Relaxed structures: R-3 NaBiO3(0001) on C2/c Nb2O5(100)

2 cells of NaBiO3(0001) on 2 of Nb2O5(100), with [1-210] along [001]; the film is strained by +0.8% and −0.6% in the plane and +0.0% along its normal. The learned potential PET-MAD placed the film on the substrate, for up to three pairs of terminations. DFT then relaxed up to 6 Å on each side of the interface, with the rest of the substrate held and the rest of the film rigid, and the same atoms of each slab alone.

The interface (16 Bi, 16 Na, 24 Nb and 108 O atoms), relaxed in r2SCAN+rVV10:
164
Lattice="0 5.5447 0 -9.7361 0 0 0 0 53.76" pbc="T T F"
O -5.008 2.349 7.361
O -0.14 2.349 7.361
O -9.595 5.122 7.365
O -4.726 5.122 7.365
O -7.405 2.125 8.147
O -2.537 2.125 8.147
O -7.199 4.896 8.144
O -2.331 4.896 8.144
Nb -5.954 0.767 8.163
Nb -1.086 0.767 8.163
Nb -8.659 3.539 8.162
Nb -3.791 3.539 8.162
O -5.383 0.87 9.954
O -0.515 0.87 9.954
O -9.223 3.641 9.954
O -4.355 3.641 9.954
O -7.583 0.005 11.29
O -2.716 0.005 11.29
O -7.022 2.777 11.29
O -2.154 2.777 11.29
Nb -6.051 1.32 11.691
Nb -1.183 1.32 11.691
Nb -8.552 4.093 11.691
Nb -3.684 4.093 11.691
O -9.384 2.2 12.497
O -4.516 2.2 12.497
O -5.22 4.972 12.497
O -0.352 4.972 12.497
O -6.95 1.142 13.589
O -2.082 1.142 13.589
O -7.654 3.915 13.589
O -2.786 3.915 13.589
Nb -8.477 2.033 14.404
Nb -3.609 2.033 14.404
Nb -6.127 4.805 14.404
Nb -1.259 4.805 14.404
O -9.46 0.571 14.786
O -4.592 0.571 14.786
O -5.144 3.344 14.786
O -0.276 3.344 14.786
O -7.788 2.5 16.126
O -2.92 2.5 16.126
O -6.816 5.272 16.126
O -1.948 5.272 16.126
O -5.144 1.657 17.465
O -0.276 1.657 17.465
O -9.46 4.429 17.465
O -4.592 4.429 17.465
Nb -6.127 0.195 17.847
Nb -1.259 0.195 17.847
Nb -8.477 2.967 17.847
Nb -3.609 2.967 17.847
O -7.654 1.086 18.663
O -2.786 1.086 18.663
O -6.95 3.858 18.663
O -2.082 3.858 18.663
O -5.227 0.04 19.753
O -0.351 0.034 19.764
O -9.373 2.815 19.764
O -4.506 2.791 19.753
Nb -6.047 3.684 20.533
Nb -8.554 0.921 20.576
Nb -3.687 0.916 20.574
Nb -1.173 3.696 20.59
O -2.715 4.991 20.931
O -6.995 2.212 20.957
O -2.145 2.224 20.952
O -7.591 4.991 20.968
O -5.304 4.154 22.217
O -4.265 1.308 22.346
O -9.202 1.436 22.293
O -0.596 4.183 22.345
O -7.04 0.361 23.792
O -2.571 2.94 24.04
O -7.495 3.126 24.043
Nb -5.985 4.37 23.959
Nb -8.563 1.568 24.076
Nb -3.757 1.503 24.158
Nb -1.058 4.264 24.184
O -2.237 0.171 24.417
O -5.094 2.647 24.736
O -9.388 5.419 24.74
O -0.214 2.6 24.861
O -4.718 5.358 24.878
Na -0.686 0.903 26.521
Na -5.085 3.572 26.762
O -8.284 1.733 26.939
O -7.083 4.591 27.013
O -2.458 1.962 27.237
O -0.578 4.258 27.153
O -5.311 1.46 27.286
O -3.333 4.655 27.319
Bi -8.571 3.513 28.025
Bi -6.941 0.73 28.33
Bi -3.705 0.801 28.438
Bi -2.049 3.577 28.562
O -7.24 2.527 29.38
O -0.325 2.789 29.425
O -8.398 5.181 29.361
O -5.329 0.037 29.562
O -3.475 2.48 29.703
O -2.279 5.34 29.696
Na -0.36 0.754 30.542
Na -5.375 3.494 30.549
Na -8.521 3.519 31.324
Na -3.625 0.749 31.523
O -8.609 1.407 32.386
O -1.74 1.72 32.382
O -5.427 1.859 32.4
O -3.741 4.179 32.386
O -6.608 4.493 32.382
O -0.559 4.631 32.4
Bi -6.895 0.746 33.401
Bi -2.027 3.518 33.401
Bi -0.389 0.743 33.757
Bi -5.257 3.516 33.757
O -8.411 0.08 34.772
O -6.727 2.402 34.757
O -0.677 2.541 34.776
O -3.543 2.852 34.772
O -1.859 5.174 34.757
O -5.545 5.313 34.776
Na -3.647 0.741 35.752
Na -8.515 3.514 35.752
Na -6.884 0.748 36.617
Na -2.016 3.52 36.617
O -2.119 1.407 37.596
O -4.985 1.72 37.592
O -8.673 1.859 37.61
O -6.987 4.179 37.596
O -0.117 4.493 37.592
O -3.805 4.631 37.61
Bi -0.404 0.746 38.611
Bi -5.272 3.518 38.611
Bi -3.634 0.743 38.967
Bi -8.502 3.516 38.967
O -1.92 0.08 39.982
O -0.236 2.402 39.967
O -3.922 2.541 39.986
O -6.788 2.852 39.982
O -5.104 5.174 39.967
O -8.79 5.313 39.986
Na -6.893 0.741 40.962
Na -2.025 3.514 40.962
Na -0.398 0.751 41.842
Na -5.266 3.524 41.842
O -5.322 1.425 42.859
O -8.262 1.737 42.853
O -2.209 1.831 42.856
O -0.454 4.198 42.859
O -3.394 4.509 42.853
O -7.077 4.604 42.856
Bi -3.649 0.741 43.96
Bi -8.517 3.513 43.96
Bi -6.88 0.741 44.13
Bi -2.011 3.513 44.13
O -5.228 0.066 45.223
O -3.439 2.438 45.22
O -7.132 2.501 45.225
O -0.359 2.839 45.223
O -8.307 5.211 45.22
O -2.264 5.274 45.225
Na -0.401 0.727 45.949
Na -5.269 3.499 45.949

The strained slab of R-3 NaBiO3(0001) alone (16 Bi, 16 Na and 48 O atoms), relaxed in r2SCAN+rVV10:
80
Lattice="0 5.5447 0 -9.7361 0 0 0 0 33.6" pbc="T T F"
Na -0.241 0.948 7.033
Na -5.106 3.721 7.033
O -5.146 1.607 7.759
O -8.108 1.945 7.759
O -2.068 2.013 7.76
O -0.277 4.379 7.759
O -3.239 4.719 7.759
O -6.935 4.783 7.761
Bi -3.492 0.935 8.85
Bi -8.36 3.705 8.849
Bi -6.723 0.932 9.022
Bi -1.854 3.706 9.023
O -5.056 0.25 10.123
O -3.293 2.621 10.126
O -6.974 2.706 10.128
O -0.188 3.023 10.124
O -8.16 5.391 10.127
O -2.105 5.48 10.127
Na -0.238 0.924 11.136
Na -5.11 3.697 11.136
Na -3.469 0.936 12.029
Na -8.338 3.709 12.029
O -8.446 1.595 12.998
O -1.576 1.908 12.994
O -5.264 2.046 13.012
O -3.578 4.367 12.998
O -6.444 4.68 12.994
O -0.396 4.819 13.012
Bi -6.731 0.933 14.013
Bi -1.863 3.705 14.013
Bi -0.225 0.931 14.369
Bi -5.093 3.703 14.369
O -8.248 0.268 15.383
O -6.563 2.589 15.369
O -0.513 2.728 15.388
O -3.38 3.04 15.383
O -1.695 5.362 15.369
O -5.381 5.501 15.388
Na -3.484 0.929 16.364
Na -8.352 3.701 16.364
Na -6.72 0.935 17.229
Na -1.852 3.708 17.229
O -1.955 1.595 18.208
O -4.821 1.908 18.204
O -8.509 2.046 18.222
O -6.823 4.367 18.208
O -9.689 4.68 18.204
O -3.641 4.819 18.222
Bi -0.241 0.933 19.223
Bi -5.109 3.705 19.223
Bi -3.471 0.931 19.579
Bi -8.339 3.703 19.579
O -1.757 0.268 20.594
O -0.072 2.589 20.579
O -3.759 2.728 20.599
O -6.625 3.04 20.594
O -4.94 5.362 20.579
O -8.627 5.501 20.599
Na -6.729 0.929 21.574
Na -1.861 3.701 21.574
Na -0.235 0.939 22.454
Na -5.103 3.711 22.454
O -5.158 1.613 23.471
O -8.098 1.924 23.465
O -2.045 2.019 23.468
O -0.29 4.385 23.471
O -3.23 4.696 23.465
O -6.913 4.791 23.468
Bi -3.485 0.928 24.572
Bi -8.353 3.701 24.572
Bi -6.716 0.928 24.743
Bi -1.848 3.701 24.743
O -5.064 0.254 25.835
O -3.275 2.626 25.832
O -6.968 2.689 25.837
O -0.196 3.026 25.835
O -8.143 5.398 25.832
O -2.1 5.461 25.837
Na -0.237 0.914 26.561
Na -5.105 3.686 26.561
